Relaxed crystal structures

Ga2BiAs (P-4m2), relaxed in r2SCAN+rVV10:
{"group": "P-4m2", "cell": {"a": 4.217, "c": 6.018}, "sites": [["Ga", "2g", 0, 0.5, 0.2747], ["Bi", "1a", 0, 0, 0], ["As", "1c", 0.5, 0.5, 0.5]]}

GaSb (I-4m2), relaxed in r2SCAN+rVV10:
{"group": "I-4m2", "cell": {"a": 5.444, "c": 3.115}, "sites": [["Ga", "2a", 0, 0, 0], ["Sb", "2c", 0, 0.5, 0.25]]}

YGaO (P4/nmm), relaxed in r2SCAN+rVV10:
{"group": "P4/nmm", "origin": 2, "cell": {"a": 3.868, "c": 7.539}, "sites": [["Y", "2c", 0.25, 0.25, 0.1442], ["Ga", "2b", 0.75, 0.25, 0.5], ["O", "2a", 0.75, 0.25, 0]]}

CaGaBr (P4/nmm), relaxed in r2SCAN+rVV10:
{"group": "P4/nmm", "origin": 2, "cell": {"a": 3.798, "c": 10.483}, "sites": [["Ca", "2c", 0.25, 0.25, 0.2461], ["Ga", "2a", 0.75, 0.25, 0], ["Br", "2c", 0.25, 0.25, 0.6284]]}

CaGaBr (P-3m1), relaxed in r2SCAN+rVV10:
{"group": "P-3m1", "cell": {"a": 4.197, "c": 10.792}, "sites": [["Ca", "2c", 0, 0, 0.2079], ["Ga", "2d", "1/3", "2/3", -0.0065], ["Br", "2d", "1/3", "2/3", 0.3558]]}

GaThN (P4/nmm), relaxed in r2SCAN+rVV10:
{"group": "P4/nmm", "origin": 2, "cell": {"a": 4.08, "c": 7.883}, "sites": [["Th", "2c", 0.25, 0.25, 0.145], ["Ga", "2b", 0.75, 0.25, 0.5], ["N", "2a", 0.75, 0.25, 0]]}

GaThN (Cmcm), relaxed in r2SCAN:
{"group": "Cmcm", "cell": {"a": 4.041, "b": 14.583, "c": 4.258}, "sites": [["Th", "4c", 0, 0.1736, 0.25], ["Ga", "4c", 0, 0.463, 0.25], ["N", "4c", 0, 0.7548, 0.25]]}

YGaO (Cmcm), relaxed in r2SCAN+rVV10:
{"group": "Cmcm", "cell": {"a": 3.711, "b": 14.069, "c": 4.146}, "sites": [["Y", "4c", 0, 0.1735, 0.25], ["Ga", "4c", 0, 0.4607, 0.25], ["O", "4c", 0, 0.7577, 0.25]]}

SrGaF (Cmcm), relaxed in r2SCAN:
{"group": "Cmcm", "cell": {"a": 4.02, "b": 15.011, "c": 4.328}, "sites": [["Sr", "4c", 0, 0.1594, 0.25], ["Ga", "4c", 0, 0.4661, 0.25], ["F", "4c", 0, 0.755, 0.25]]}

AcGaO (Cmcm), relaxed in r2SCAN+rVV10:
{"group": "Cmcm", "cell": {"a": 4.195, "b": 15.27, "c": 4.35}, "sites": [["Ac", "4c", 0, 0.1687, 0.25], ["Ga", "4c", 0, 0.4666, 0.25], ["O", "4c", 0, 0.7536, 0.25]]}

AcGaO (Cmcm), relaxed in r2SCAN:
{"group": "Cmcm", "cell": {"a": 4.202, "b": 15.405, "c": 4.368}, "sites": [["Ac", "4c", 0, 0.1692, 0.25], ["Ga", "4c", 0, 0.467, 0.25], ["O", "4c", 0, 0.7536, 0.25]]}

BaGaF (Cmcm), relaxed in r2SCAN:
{"group": "Cmcm", "cell": {"a": 4.394, "b": 15.872, "c": 4.435}, "sites": [["Ba", "4c", 0, 0.1573, 0.25], ["Ga", "4c", 0, 0.4693, 0.25], ["F", "4c", 0, 0.7527, 0.25]]}

ScNiGa5 (P4/mmm), relaxed in r2SCAN+rVV10:
{"group": "P4/mmm", "cell": {"a": 4.119, "c": 6.498}, "sites": [["Sc", "1a", 0, 0, 0], ["Ni", "1b", 0, 0, 0.5], ["Ga", "1c", 0.5, 0.5, 0], ["Ga", "4i", 0, 0.5, 0.2996]]}

AcGaO (R-3m), relaxed in r2SCAN+rVV10:
{"group": "R-3m", "cell": {"a": 4.197, "c": 25.616}, "sites": [["Ac", "6c", 0, 0, 0.1042], ["Ga", "6c", 0, 0, 0.3376], ["O", "6c", 0, 0, 0.2015]]}

AcGaO (I41/amd), relaxed in r2SCAN+rVV10:
{"group": "I4_1/amd", "origin": 2, "cell": {"a": 4.289, "c": 30.37}, "sites": [["Ac", "8e", 0, 0.25, 0.5843], ["Ga", "8e", 0, 0.25, 0.0172], ["O", "4a", 0, 0.75, 0.125], ["O", "4b", 0, 0.25, 0.375]]}

AcGaO (P21/m), relaxed in r2SCAN:
{"group": "P2_1/m", "cell": {"a": 8.104, "b": 4.359, "c": 8.312, "beta": 104.86}, "sites": [["Ga", "2e", 0.0452, 0.25, 0.0624], ["Ga", "2e", 0.0452, 0.25, 0.4602], ["Ac", "2e", 0.6568, 0.25, 0.1658], ["Ac", "2e", 0.665, 0.25, 0.6648], ["O", "2e", 0.4901, 0.25, 0.8719], ["O", "2e", 0.4917, 0.25, 0.3737]]}
